Relaxed structures from a DFT study of an adlayer of Me-amd on Al/Co-terminated CoAl(110)

They can include metastable forms and reference structures, such as a clean host or a free molecule. Learned potentials proposed many of the starting structures, and made any amorphous part.

A slab (Al56C8Co56H18N4), relaxed in rev-vdW-DF2 with the first 56 atoms held:
142
Lattice="13.9062 0 0 -4.6354 11.472 0 0 0 27.5" pbc="T T F"
Al 0 0 6
Al 6.953 0 6
Co 4.635 0.819 6
Co 11.589 0.819 6
Al 2.318 1.639 6
Al 9.271 1.639 6
Co 0 2.458 6
Co 6.953 2.458 6
Al 4.635 3.278 6
Al 11.589 3.278 6
Co 2.318 4.097 6
Co 9.271 4.097 6
Al 0 4.917 6
Al 6.953 4.917 6
Co -2.318 5.736 6
Co 4.635 5.736 6
Al 2.318 6.555 6
Al 9.271 6.555 6
Co 0 7.375 6
Co 6.953 7.375 6
Al -2.318 8.194 6
Al 4.635 8.194 6
Co 2.318 9.014 6
Co 9.271 9.014 6
Al 0 9.833 6
Al 6.953 9.833 6
Co -2.318 10.653 6
Co 4.635 10.653 6
Al 3.477 0 8.007
Al 10.43 0 8.007
Co 1.159 0.819 8.007
Co 8.112 0.819 8.007
Al 5.794 1.639 8.007
Al 12.747 1.639 8.007
Co 3.477 2.458 8.007
Co 10.43 2.458 8.007
Al 1.159 3.278 8.007
Al 8.112 3.278 8.007
Co -1.159 4.097 8.007
Co 5.794 4.097 8.007
Al 3.477 4.917 8.007
Al 10.43 4.917 8.007
Co 1.159 5.736 8.007
Co 8.112 5.736 8.007
Al -1.159 6.555 8.007
Al 5.794 6.555 8.007
Co 3.477 7.375 8.007
Co 10.43 7.375 8.007
Al 1.159 8.194 8.007
Al 8.112 8.194 8.007
Co -1.159 9.014 8.007
Co 5.794 9.014 8.007
Al -3.477 9.833 8.007
Al 3.477 9.833 8.007
Co 1.159 10.653 8.007
Co 8.112 10.653 8.007
Al 2.326 1.64 10.008
Al 9.279 1.64 10.008
Co -0.006 2.443 10.01
Co 6.948 2.443 10.01
Al 4.638 3.284 10.007
Al 11.592 3.284 10.007
Co 2.325 4.102 9.972
Co 9.278 4.101 9.972
Al 0.001 4.918 9.988
Al 6.954 4.918 9.988
Co -2.316 5.738 9.979
Co 4.637 5.738 9.979
Al 2.319 6.552 9.992
Al 9.273 6.552 9.992
Co -0.014 7.368 9.967
Co 6.939 7.368 9.967
Al -2.323 8.197 10.004
Al 4.63 8.197 10.004
Co 2.316 9.029 10.025
Co 9.269 9.029 10.025
Al -0.01 9.832 10.02
Al 6.944 9.832 10.02
Co -2.329 10.668 10.021
Co 4.624 10.668 10.021
Co 4.666 0.805 10.056
Co 11.619 0.805 10.056
Al 2.317 11.461 10.06
Al 9.27 11.461 10.06
Co 3.48 2.475 11.922
Co 10.433 2.475 11.923
Co -1.141 4.139 11.907
Co 5.812 4.139 11.907
Co 1.154 5.732 11.919
Co 8.107 5.732 11.919
Co 3.474 7.358 11.905
Co 10.427 7.358 11.905
Co -1.185 8.987 11.932
Co 5.768 8.987 11.932
Co 1.168 0.801 11.988
Co 8.121 0.801 11.988
Al 1.181 3.32 12.022
Al 8.134 3.32 12.022
Al 1.128 8.131 11.994
Al 8.081 8.131 11.993
Al 3.485 4.924 12.114
Al 10.438 4.924 12.114
Al -1.169 6.554 12.133
Al 5.784 6.554 12.133
Co 1.161 10.602 12.073
Co 8.114 10.602 12.073
Al -1.162 11.47 12.107
Al 5.791 11.47 12.107
Al 5.787 1.746 12.197
Al 12.74 1.746 12.197
Al -3.439 9.8 12.26
Al 3.514 9.8 12.26
N 0.001 1.054 13.61
N 6.954 1.054 13.61
N 2.214 10.111 13.753
N 9.166 10.111 13.752
C 1.56 11.33 13.91
C 8.513 11.33 13.91
H 2.467 8.133 14.429
H 9.418 8.133 14.429
H 1.064 2.649 14.502
H 8.016 2.649 14.503
C 1.932 9.046 14.733
C 8.882 9.046 14.732
C 0.596 1.698 14.796
C 7.549 1.697 14.796
H 0.86 8.805 14.825
H 7.809 8.805 14.821
H 4.652 0.964 14.922
H 11.604 0.964 14.922
H 6.725 10.674 14.95
H -0.228 10.674 14.951
C 0.53 11.467 15.013
C 7.482 11.467 15.013
H 1.383 1.057 15.233
H 8.336 1.056 15.232
H -0.165 1.92 15.563
H 6.789 1.918 15.564
H 2.315 9.362 15.718
H 9.262 9.361 15.718
H 0.995 11.419 16.014
H 7.948 11.419 16.013

A slab (Al56C8Co56H18N4), relaxed in rev-vdW-DF2 with the first 56 atoms held:
142
Lattice="13.9062 0 0 -4.6354 11.472 0 0 0 27.5" pbc="T T F"
Al 0 0 6
Al 6.953 0 6
Co 4.635 0.819 6
Co 11.589 0.819 6
Al 2.318 1.639 6
Al 9.271 1.639 6
Co 0 2.458 6
Co 6.953 2.458 6
Al 4.635 3.278 6
Al 11.589 3.278 6
Co 2.318 4.097 6
Co 9.271 4.097 6
Al 0 4.917 6
Al 6.953 4.917 6
Co -2.318 5.736 6
Co 4.635 5.736 6
Al 2.318 6.555 6
Al 9.271 6.555 6
Co 0 7.375 6
Co 6.953 7.375 6
Al -2.318 8.194 6
Al 4.635 8.194 6
Co 2.318 9.014 6
Co 9.271 9.014 6
Al 0 9.833 6
Al 6.953 9.833 6
Co -2.318 10.653 6
Co 4.635 10.653 6
Al 3.477 0 8.007
Al 10.43 0 8.007
Co 1.159 0.819 8.007
Co 8.112 0.819 8.007
Al 5.794 1.639 8.007
Al 12.747 1.639 8.007
Co 3.477 2.458 8.007
Co 10.43 2.458 8.007
Al 1.159 3.278 8.007
Al 8.112 3.278 8.007
Co -1.159 4.097 8.007
Co 5.794 4.097 8.007
Al 3.477 4.917 8.007
Al 10.43 4.917 8.007
Co 1.159 5.736 8.007
Co 8.112 5.736 8.007
Al -1.159 6.555 8.007
Al 5.794 6.555 8.007
Co 3.477 7.375 8.007
Co 10.43 7.375 8.007
Al 1.159 8.194 8.007
Al 8.112 8.194 8.007
Co -1.159 9.014 8.007
Co 5.794 9.014 8.007
Al -3.477 9.833 8.007
Al 3.477 9.833 8.007
Co 1.159 10.653 8.007
Co 8.112 10.653 8.007
Al 6.955 0.006 10.042
Co 4.637 0.814 9.986
Co 11.59 0.819 9.995
Al 2.322 1.642 10.009
Co 6.966 2.441 10.001
Co 0.004 2.463 9.978
Al 4.632 3.278 10.01
Al 11.583 3.279 10.042
Co 2.318 4.095 9.989
Co 9.282 4.076 10.001
Al 0.006 4.922 10.01
Al 6.949 4.917 10.007
Co -2.31 5.734 9.989
Co 4.628 5.739 9.989
Al 2.311 6.552 10.01
Al 9.276 6.553 10.007
Co 0 7.379 9.99
Co 6.942 7.394 9.998
Al -2.314 8.195 10.009
Al 4.64 8.193 10.042
Co 2.312 9.011 9.978
Co 9.26 9.031 9.998
Al -0.006 9.832 10.009
Co -2.32 10.66 9.986
Co 4.636 10.65 9.995
Al 9.268 11.468 10.042
Al 9.267 1.643 10.054
Al 6.957 9.828 10.053
Co 1.183 0.843 11.936
Co 3.471 2.458 11.94
Co -1.134 4.128 11.935
Co 5.778 4.092 11.932
Co 1.158 5.738 11.942
Co 8.109 5.736 11.92
Co 3.445 7.353 11.936
Co 10.446 7.387 11.93
Co -1.158 9.018 11.941
Co 1.128 10.637 11.935
Al 12.77 1.663 12.005
Al 3.45 9.814 12.005
Al 5.796 11.47 11.994
Al 3.474 0.003 12.126
Co 8.147 0.837 12.101
Al 5.772 1.652 12.07
Co 10.401 2.432 12.101
Al 1.171 3.294 12.133
Al 8.074 3.327 12.086
Al 3.468 4.906 12.135
Al 10.421 4.948 12.071
Al 5.798 6.53 12.07
Al -1.152 6.571 12.136
Al 8.151 8.142 12.067
Al 1.142 8.184 12.134
Co 5.818 9.046 12.102
Al -3.458 9.826 12.07
Co 8.073 10.642 12.103
N 8.373 0.879 14.024
N 10.282 2.236 14.025
N 6.016 9.132 14.028
N 7.923 10.489 14.028
H 11.83 3.643 14.221
H 1.9 11.353 14.22
H 0.154 0.468 14.258
H 4.153 8.188 14.257
C 9.374 1.492 14.682
C 7.032 9.723 14.682
C 7.378 0.185 14.854
C 11.265 2.948 14.855
C 5.057 8.381 14.85
C 8.947 11.147 14.851
H -4.159 10.443 15.149
H 5.46 7.395 15.151
H 11.999 2.26 15.314
H 3.15 10.737 15.313
H 6.984 0.835 15.654
H 10.78 3.534 15.655
H 13.159 0.132 15.761
H 4.762 8.932 15.76
C 9.477 1.347 16.184
C 7.201 9.485 16.168
H 9.075 0.386 16.522
H 10.516 1.415 16.523
H 6.816 8.501 16.456
H 8.257 9.521 16.455
H 8.909 2.14 16.7
H 6.667 10.24 16.77

A slab (Al56C12Co56H27N6), relaxed in rev-vdW-DF2 with the first 56 atoms held:
157
Lattice="13.9062 0 0 -4.6354 11.472 0 0 0 27.5" pbc="T T F"
Al 0 0 6
Al 6.953 0 6
Co 4.635 0.819 6
Co 11.589 0.819 6
Al 2.318 1.639 6
Al 9.271 1.639 6
Co 0 2.458 6
Co 6.953 2.458 6
Al 4.635 3.278 6
Al 11.589 3.278 6
Co 2.318 4.097 6
Co 9.271 4.097 6
Al 0 4.917 6
Al 6.953 4.917 6
Co -2.318 5.736 6
Co 4.635 5.736 6
Al 2.318 6.555 6
Al 9.271 6.555 6
Co 0 7.375 6
Co 6.953 7.375 6
Al -2.318 8.194 6
Al 4.635 8.194 6
Co 2.318 9.014 6
Co 9.271 9.014 6
Al 0 9.833 6
Al 6.953 9.833 6
Co -2.318 10.653 6
Co 4.635 10.653 6
Al 3.477 0 8.007
Al 10.43 0 8.007
Co 1.159 0.819 8.007
Co 8.112 0.819 8.007
Al 5.794 1.639 8.007
Al 12.747 1.639 8.007
Co 3.477 2.458 8.007
Co 10.43 2.458 8.007
Al 1.159 3.278 8.007
Al 8.112 3.278 8.007
Co -1.159 4.097 8.007
Co 5.794 4.097 8.007
Al 3.477 4.917 8.007
Al 10.43 4.917 8.007
Co 1.159 5.736 8.007
Co 8.112 5.736 8.007
Al -1.159 6.555 8.007
Al 5.794 6.555 8.007
Co 3.477 7.375 8.007
Co 10.43 7.375 8.007
Al 1.159 8.194 8.007
Al 8.112 8.194 8.007
Co -1.159 9.014 8.007
Co 5.794 9.014 8.007
Al -3.477 9.833 8.007
Al 3.477 9.833 8.007
Co 1.159 10.653 8.007
Co 8.112 10.653 8.007
Al 6.954 0 10.038
Al 13.904 -0.001 10.045
Co 4.63 0.815 9.976
Co 11.592 0.821 10.001
Al 2.316 1.64 10.001
Al 9.271 1.638 10.045
Co 0.003 2.467 9.977
Co 6.951 2.455 10.001
Al 4.636 3.281 10.045
Al 11.586 3.28 10.038
Co 2.319 4.091 9.982
Co 9.272 4.097 10.003
Al 0.006 4.922 10.011
Al 6.949 4.918 10.05
Co -2.311 5.741 9.979
Co 4.641 5.718 9.991
Al 2.308 6.552 10.001
Al 9.272 6.552 10.035
Co -0.001 7.377 9.989
Co 6.953 7.373 10.006
Al -2.309 8.201 10.001
Al 4.635 8.198 10.038
Co 2.309 9.012 9.98
Co 9.265 9.033 9.988
Al -0.008 9.831 10.011
Al 6.956 9.832 10.05
Co 4.636 10.65 10.003
Co -2.321 10.662 9.982
Co 1.189 0.854 11.938
Co 3.438 2.435 11.936
Co -1.135 4.13 11.937
Co 1.158 5.746 11.942
Co 3.426 7.346 11.925
Co 10.473 7.417 11.923
Co -1.164 9.012 11.943
Co 1.126 10.633 11.937
Al 10.428 0.004 11.995
Al 5.759 1.622 12.008
Al 12.776 1.667 12.008
Al 8.114 3.273 11.995
Al 10.451 4.955 12.011
Al 5.746 6.579 12.012
Al 8.157 8.174 11.998
Al 3.448 9.805 12.012
Co 8.135 0.842 12.102
Co 10.399 2.448 12.103
Al 1.159 3.302 12.136
Co 5.828 4.114 12.111
Al 3.447 4.911 12.074
Co 8.069 5.716 12.105
Al -1.139 6.571 12.145
Al 1.133 8.188 12.146
Co 5.829 9.045 12.108
Al -3.454 9.849 12.073
Co 8.071 10.648 12.112
Al -1.166 11.458 12.136
N 8.35 0.911 14.032
N 10.261 2.267 14.033
N 6.044 4.169 14.039
N 7.931 5.557 14.037
N 6.049 9.094 14.041
N 7.931 10.487 14.042
H 4.214 3.158 14.234
H 11.778 3.703 14.246
H 9.443 7.001 14.239
H 4.218 8.086 14.247
H 1.859 11.423 14.247
H 0.167 0.46 14.269
C 9.36 1.511 14.686
C 7.035 4.798 14.694
C 7.048 9.711 14.696
C 7.378 0.183 14.858
C 11.263 2.953 14.86
C 5.051 3.474 14.871
C 8.916 6.268 14.865
C 5.095 8.333 14.86
C 8.953 11.147 14.865
H 12.038 2.259 15.236
H 5.525 7.373 15.208
H -4.157 10.443 15.174
H 3.144 10.69 15.221
H 5.461 2.561 15.34
H 9.685 5.586 15.275
H 7.046 0.773 15.731
H 10.809 3.47 15.724
H 4.646 4.128 15.663
H 8.442 6.805 15.705
H 4.748 8.902 15.741
H 13.163 0.141 15.771
C 9.498 1.312 16.182
C 7.149 4.648 16.197
C 7.209 9.513 16.19
H 9.123 0.329 16.486
H 10.544 1.385 16.498
H 6.738 3.691 16.535
H 8.193 4.703 16.525
H 6.742 8.583 16.528
H 8.27 9.472 16.466
H 8.93 2.07 16.748
H 6.596 5.445 16.726
H 6.753 10.339 16.762

A slab (Al56C12Co56H27N6), relaxed in rev-vdW-DF2 with the first 56 atoms held:
157
Lattice="13.9062 0 0 -4.6354 11.472 0 0 0 27.5" pbc="T T F"
Al 0 0 6
Al 6.953 0 6
Co 4.635 0.819 6
Co 11.589 0.819 6
Al 2.318 1.639 6
Al 9.271 1.639 6
Co 0 2.458 6
Co 6.953 2.458 6
Al 4.635 3.278 6
Al 11.589 3.278 6
Co 2.318 4.097 6
Co 9.271 4.097 6
Al 0 4.917 6
Al 6.953 4.917 6
Co -2.318 5.736 6
Co 4.635 5.736 6
Al 2.318 6.555 6
Al 9.271 6.555 6
Co 0 7.375 6
Co 6.953 7.375 6
Al -2.318 8.194 6
Al 4.635 8.194 6
Co 2.318 9.014 6
Co 9.271 9.014 6
Al 0 9.833 6
Al 6.953 9.833 6
Co -2.318 10.653 6
Co 4.635 10.653 6
Al 3.477 0 8.007
Al 10.43 0 8.007
Co 1.159 0.819 8.007
Co 8.112 0.819 8.007
Al 5.794 1.639 8.007
Al 12.747 1.639 8.007
Co 3.477 2.458 8.007
Co 10.43 2.458 8.007
Al 1.159 3.278 8.007
Al 8.112 3.278 8.007
Co -1.159 4.097 8.007
Co 5.794 4.097 8.007
Al 3.477 4.917 8.007
Al 10.43 4.917 8.007
Co 1.159 5.736 8.007
Co 8.112 5.736 8.007
Al -1.159 6.555 8.007
Al 5.794 6.555 8.007
Co 3.477 7.375 8.007
Co 10.43 7.375 8.007
Al 1.159 8.194 8.007
Al 8.112 8.194 8.007
Co -1.159 9.014 8.007
Co 5.794 9.014 8.007
Al -3.477 9.833 8.007
Al 3.477 9.833 8.007
Co 1.159 10.653 8.007
Co 8.112 10.653 8.007
Co 4.635 0.821 9.978
Co 11.591 0.818 10.007
Al 2.313 1.638 10.05
Co 0.014 2.444 9.99
Co 6.961 2.44 9.988
Al 4.632 3.279 9.993
Al 11.586 3.275 10.034
Co 2.322 4.097 9.985
Co 9.27 4.093 10.005
Al 0.008 4.924 9.992
Al 6.952 4.923 10.044
Co 4.633 5.734 9.985
Co 11.579 5.755 9.988
Al 2.317 6.557 10.021
Co 0.002 7.379 9.985
Co 6.963 7.355 9.992
Al -2.316 8.188 10.042
Al 4.627 8.188 9.993
Co 2.313 9.017 9.985
Co 9.273 9.013 10.005
Al 0.003 9.834 9.993
Al 6.958 9.833 10.034
Co -2.325 10.672 9.985
Co 4.621 10.666 9.987
Al 0.001 0.002 10.053
Al 6.957 0.003 10.05
Al 9.269 1.637 10.053
Al 9.27 6.555 10.054
Co 3.506 2.498 11.934
Co -1.108 4.145 11.912
Co 5.739 4.068 11.925
Co 1.142 5.732 11.942
Co 3.489 7.386 11.942
Co 5.737 8.975 11.912
Co -1.11 9.052 11.924
Co 1.122 10.623 11.935
Al 12.733 1.703 12.014
Al 8.06 3.305 12.013
Al 10.479 4.885 12.002
Al 8.06 8.227 12.015
Al -3.426 9.808 11.998
Al 5.809 11.409 12.001
Al 3.484 0.018 12.071
Co 1.117 0.801 12.115
Co 8.148 0.847 12.116
Al 5.781 1.629 12.07
Co 10.378 2.427 12.108
Al 1.172 3.298 12.073
Al 3.455 4.946 12.139
Co 8.159 5.759 12.114
Al 5.777 6.538 12.08
Al -1.147 6.58 12.077
Co 10.376 7.361 12.113
Al 1.175 8.173 12.138
Al 3.458 9.822 12.075
Co 8.157 10.693 12.109
N 0.991 0.635 14.043
N 8.349 0.908 14.043
N 10.262 2.255 14.039
N 8.385 5.785 14.043
N 10.235 7.218 14.043
N 8.363 10.739 14.04
H 11.794 3.677 14.245
H 6.573 4.743 14.245
H 6.523 9.747 14.241
H 2.512 2.067 14.259
H -2.203 8.704 14.267
H 1.855 11.427 14.262
C 9.361 1.504 14.696
C 9.367 6.426 14.698
C -4.542 11.349 14.697
C 7.37 0.193 14.874
C 1.99 1.322 14.873
C 11.278 2.929 14.861
C 7.43 5.031 14.868
C -2.681 7.922 14.871
C 7.393 10 14.861
H 12.052 2.222 15.222
H -1.872 7.245 15.209
H 7.811 9.044 15.234
H 3.135 10.703 15.247
H 2.76 0.624 15.254
H 7.873 4.096 15.262
H 7.036 0.797 15.735
H 1.531 1.845 15.73
H 10.836 3.441 15.734
H 7.049 5.629 15.714
H 7.042 10.591 15.725
H -3.138 8.394 15.758
C 9.496 1.308 16.193
C 9.519 6.241 16.194
C -4.408 11.173 16.197
H 9.133 0.319 16.494
H 10.538 1.393 16.516
H 9.095 5.289 16.526
H 10.575 6.257 16.487
H 9.056 10.23 16.533
H -3.356 11.175 16.5
H 13.633 0.518 16.746
H 8.912 2.057 16.756
H 9.009 7.043 16.756

A slab (Al56C12Co56H27N6), relaxed in rev-vdW-DF2 with the first 56 atoms held:
157
Lattice="13.9062 0 0 -4.6354 11.472 0 0 0 27.5" pbc="T T F"
Al 0 0 6
Al 6.953 0 6
Co 4.635 0.819 6
Co 11.589 0.819 6
Al 2.318 1.639 6
Al 9.271 1.639 6
Co 0 2.458 6
Co 6.953 2.458 6
Al 4.635 3.278 6
Al 11.589 3.278 6
Co 2.318 4.097 6
Co 9.271 4.097 6
Al 0 4.917 6
Al 6.953 4.917 6
Co -2.318 5.736 6
Co 4.635 5.736 6
Al 2.318 6.555 6
Al 9.271 6.555 6
Co 0 7.375 6
Co 6.953 7.375 6
Al -2.318 8.194 6
Al 4.635 8.194 6
Co 2.318 9.014 6
Co 9.271 9.014 6
Al 0 9.833 6
Al 6.953 9.833 6
Co -2.318 10.653 6
Co 4.635 10.653 6
Al 3.477 0 8.007
Al 10.43 0 8.007
Co 1.159 0.819 8.007
Co 8.112 0.819 8.007
Al 5.794 1.639 8.007
Al 12.747 1.639 8.007
Co 3.477 2.458 8.007
Co 10.43 2.458 8.007
Al 1.159 3.278 8.007
Al 8.112 3.278 8.007
Co -1.159 4.097 8.007
Co 5.794 4.097 8.007
Al 3.477 4.917 8.007
Al 10.43 4.917 8.007
Co 1.159 5.736 8.007
Co 8.112 5.736 8.007
Al -1.159 6.555 8.007
Al 5.794 6.555 8.007
Co 3.477 7.375 8.007
Co 10.43 7.375 8.007
Al 1.159 8.194 8.007
Al 8.112 8.194 8.007
Co -1.159 9.014 8.007
Co 5.794 9.014 8.007
Al -3.477 9.833 8.007
Al 3.477 9.833 8.007
Co 1.159 10.653 8.007
Co 8.112 10.653 8.007
Al 0.009 0.006 10.001
Al 6.952 0.004 10.037
Co 4.627 0.817 9.979
Co 11.583 0.837 9.99
Al 2.31 1.635 10.01
Co -0.003 2.467 9.983
Co 6.953 2.456 10.003
Al 4.637 3.277 10.037
Al 11.587 3.275 10.046
Co 2.312 4.091 9.975
Co 9.274 4.098 10.001
Al -0.001 4.917 10.001
Al 6.953 4.916 10.045
Co -2.314 5.743 9.977
Co 4.635 5.734 10.001
Al 2.319 6.559 10.044
Al 9.269 6.556 10.037
Co 0.003 7.368 9.983
Co 6.953 7.374 10.003
Al -2.31 8.199 10.011
Co 2.323 8.996 9.99
Co 9.28 9.017 9.978
Al -0.009 9.829 10.002
Al 6.954 9.829 10.036
Co -2.318 10.653 9.989
Co 4.636 10.652 10.006
Al 9.275 1.636 10.051
Al 4.632 8.196 10.05
Co 1.155 0.815 11.942
Co 3.445 2.436 11.935
Co -1.128 4.129 11.938
Co 1.125 5.707 11.937
Co 10.457 7.404 11.936
Co -1.156 9.02 11.943
Co 1.109 10.621 11.924
Co 8.161 10.687 11.922
Al 5.766 1.61 12.012
Al 8.112 3.28 11.995
Al 3.444 4.895 11.999
Al 10.459 4.942 12.008
Al 5.796 6.551 12.004
Al 8.138 8.226 12.002
Al 3.428 9.858 12.007
Al 5.843 11.446 12.007
Co 8.149 0.847 12.108
Al 12.772 1.651 12.075
Co 10.392 2.448 12.112
Al 1.152 3.26 12.135
Co 5.82 4.116 12.101
Co 8.083 5.721 12.101
Al -1.155 6.577 12.136
Co 3.513 7.389 12.111
Al 1.134 8.184 12.08
Co 5.754 8.989 12.106
Al -3.453 9.845 12.145
Al -1.183 11.464 12.146
N 8.346 0.927 14.042
N 10.236 2.31 14.043
N 6.012 4.216 14.031
N 7.929 5.565 14.031
N 3.702 7.481 14.04
N 5.596 8.859 14.04
H 4.157 3.252 14.23
H 2.151 6.079 14.24
H 9.464 6.984 14.231
H 7.414 9.898 14.21
H 1.879 11.389 14.235
H 11.761 3.737 14.262
C 9.337 1.554 14.699
C 7.013 4.829 14.687
C 4.625 8.204 14.7
C 7.371 0.195 14.863
C 11.256 2.971 14.866
C 5.016 3.523 14.859
C 8.921 6.264 14.859
C 2.705 6.79 14.868
C 6.604 9.546 14.862
H 12.037 2.261 15.201
H 5.41 2.582 15.286
H 9.675 5.573 15.28
H 1.96 7.495 15.286
H 3.158 10.727 15.267
H 6.188 10.436 15.37
H 7.045 8.88 15.625
H 6.995 0.8 15.707
H 4.647 4.157 15.685
H 3.164 6.227 15.699
H 8.452 6.821 15.69
H 10.827 3.464 15.757
C 9.467 1.394 16.201
C 7.121 4.676 16.19
C 4.55 8.282 16.212
H 10.522 1.348 16.5
H 6.717 3.713 16.522
H 8.162 4.737 16.523
H 8.98 0.482 16.557
H 3.508 8.345 16.55
H 5.084 9.15 16.606
H 9.013 2.244 16.74
H 6.561 5.466 16.72
H 4.987 7.383 16.68

A slab (Al56C12Co56H27N6), relaxed in rev-vdW-DF2 with the first 56 atoms held:
157
Lattice="13.9062 0 0 -4.6354 11.472 0 0 0 27.5" pbc="T T F"
Al 0 0 6
Al 6.953 0 6
Co 4.635 0.819 6
Co 11.589 0.819 6
Al 2.318 1.639 6
Al 9.271 1.639 6
Co 0 2.458 6
Co 6.953 2.458 6
Al 4.635 3.278 6
Al 11.589 3.278 6
Co 2.318 4.097 6
Co 9.271 4.097 6
Al 0 4.917 6
Al 6.953 4.917 6
Co -2.318 5.736 6
Co 4.635 5.736 6
Al 2.318 6.555 6
Al 9.271 6.555 6
Co 0 7.375 6
Co 6.953 7.375 6
Al -2.318 8.194 6
Al 4.635 8.194 6
Co 2.318 9.014 6
Co 9.271 9.014 6
Al 0 9.833 6
Al 6.953 9.833 6
Co -2.318 10.653 6
Co 4.635 10.653 6
Al 3.477 0 8.007
Al 10.43 0 8.007
Co 1.159 0.819 8.007
Co 8.112 0.819 8.007
Al 5.794 1.639 8.007
Al 12.747 1.639 8.007
Co 3.477 2.458 8.007
Co 10.43 2.458 8.007
Al 1.159 3.278 8.007
Al 8.112 3.278 8.007
Co -1.159 4.097 8.007
Co 5.794 4.097 8.007
Al 3.477 4.917 8.007
Al 10.43 4.917 8.007
Co 1.159 5.736 8.007
Co 8.112 5.736 8.007
Al -1.159 6.555 8.007
Al 5.794 6.555 8.007
Co 3.477 7.375 8.007
Co 10.43 7.375 8.007
Al 1.159 8.194 8.007
Al 8.112 8.194 8.007
Co -1.159 9.014 8.007
Co 5.794 9.014 8.007
Al -3.477 9.833 8.007
Al 3.477 9.833 8.007
Co 1.159 10.653 8.007
Co 8.112 10.653 8.007
Al 6.957 0 10.043
Co 4.627 0.822 9.975
Co 11.591 0.822 10
Al 2.306 1.634 10.042
Al 9.272 1.635 10.047
Co 0.011 2.449 9.987
Co 6.953 2.454 9.996
Al 4.642 3.286 10.036
Al 11.583 3.28 10.035
Co 2.324 4.09 9.982
Co 9.272 4.094 9.998
Al 0.005 4.925 10
Co -2.314 5.741 9.977
Co 4.648 5.718 9.999
Al 2.315 6.558 10.012
Al 9.266 6.554 10.035
Co 0.003 7.372 9.99
Co 6.961 7.356 9.995
Al -2.308 8.195 10.008
Al 4.626 8.191 10
Co 2.309 9.021 9.988
Co 9.266 9.031 9.993
Al -0.005 9.829 10.003
Al 6.961 9.833 10.032
Co -2.333 10.674 9.992
Co 4.62 10.666 9.986
Al 0.001 0.001 10.058
Al 6.95 4.921 10.055
Co 3.469 2.467 11.938
Co -1.124 4.139 11.924
Co 1.145 5.742 11.939
Co 3.468 7.377 11.933
Co 10.447 7.393 11.927
Co -1.141 9.021 11.934
Co 5.757 8.997 11.914
Co 1.126 10.628 11.935
Al 5.775 1.619 12.006
Al 12.736 1.696 12.009
Al 8.112 3.279 11.992
Al 10.46 4.934 12.006
Al 8.104 8.206 12.021
Al 5.802 11.426 11.992
Co 1.113 0.803 12.112
Co 8.137 0.852 12.11
Co 10.389 2.436 12.106
Al 1.154 3.307 12.068
Co 5.832 4.113 12.103
Al 3.453 4.948 12.069
Co 8.089 5.712 12.1
Al -1.151 6.584 12.143
Al 5.756 6.593 12.088
Al 1.157 8.182 12.144
Al -3.43 9.792 12.069
Al 3.463 9.81 12.075
Co 8.138 10.699 12.103
Al -1.163 11.455 12.073
N 0.962 0.624 14.041
N 8.331 0.936 14.039
N 10.27 2.247 14.037
N 6.068 4.183 14.033
N 7.989 5.518 14.029
N 8.304 10.775 14.034
H 4.202 3.269 14.235
H 11.827 3.641 14.244
H 9.529 6.932 14.227
H 6.43 9.848 14.239
H 6.463 0.001 14.265
H 2.434 2.086 14.271
C 9.356 1.511 14.692
C 7.081 4.777 14.686
C -4.582 11.351 14.693
C 7.362 0.202 14.864
C 1.965 1.299 14.873
C 11.307 2.891 14.855
C 5.066 3.507 14.866
C 8.995 6.202 14.852
C 7.314 10.066 14.855
H 2.769 0.608 15.195
H 12.072 2.165 15.196
H 7.697 9.092 15.217
H 3.122 10.69 15.185
H 5.439 2.551 15.282
H 9.755 5.504 15.252
H 10.888 3.401 15.741
H 4.715 4.145 15.696
H 8.538 6.744 15.699
H 6.993 10.661 15.728
H 7.06 0.768 15.762
H 1.521 1.773 15.766
C 9.491 1.297 16.187
C 7.204 4.607 16.186
C -4.436 11.135 16.185
H 9.153 0.293 16.47
H 10.529 1.403 16.517
H 6.78 3.652 16.516
H 8.251 4.638 16.505
H 9.047 10.172 16.489
H -3.381 11.141 16.481
H 6.67 5.408 16.726
H 13.594 0.45 16.766
H 8.885 2.021 16.759
